Relaxed surfaces of VSiGe (P4/nmm)

Miller indices refer to the conventional cell with roughly a = 3.3 Å, c = 7.7 Å. A slab's termination, or an adsorbate's site, needn't be the most stable one. Unless it was free, the lattice is the bulk crystal's, which may come from another functional.

A (001) slab (16 Ge, 16 Si and 16 V atoms), relaxed in r2SCAN:
48
Lattice="4.7626 0 0 0 9.5654 0 0 0 28.3303" pbc="T T F"
Ge 1.191 0 7.747
Ge 3.572 2.391 7.747
Ge 1.191 4.783 7.747
Ge 3.572 7.174 7.747
V 3.572 0 8.496
V 1.191 2.392 8.496
V 3.572 4.782 8.496
V 1.191 7.174 8.496
Si 0 1.196 10.414
Si 2.381 1.196 10.414
Si 0 3.587 10.414
Si 2.381 3.587 10.414
Si 0 5.978 10.414
Si 2.381 5.978 10.414
Si 0 8.37 10.414
Si 2.381 8.37 10.414
V 1.191 0 12.224
V 3.572 2.391 12.224
V 1.191 4.783 12.224
V 3.572 7.174 12.224
Ge 3.572 0 13.395
Ge 1.191 2.391 13.395
Ge 3.572 4.783 13.395
Ge 1.191 7.174 13.395
Ge 1.191 0 14.935
Ge 3.572 2.391 14.935
Ge 1.191 4.783 14.935
Ge 3.572 7.174 14.935
V 3.572 0 16.107
V 1.191 2.391 16.107
V 3.572 4.783 16.107
V 1.191 7.174 16.107
Si 0 1.196 17.917
Si 2.381 1.196 17.917
Si 0 3.587 17.917
Si 2.381 3.587 17.917
Si 0 5.978 17.917
Si 2.381 5.978 17.917
Si 0 8.37 17.917
Si 2.381 8.37 17.917
V 1.191 0 19.834
V 3.572 2.392 19.834
V 1.191 4.782 19.834
V 3.572 7.174 19.834
Ge 3.572 0 20.583
Ge 1.191 2.391 20.583
Ge 3.572 4.783 20.583
Ge 1.191 7.174 20.583
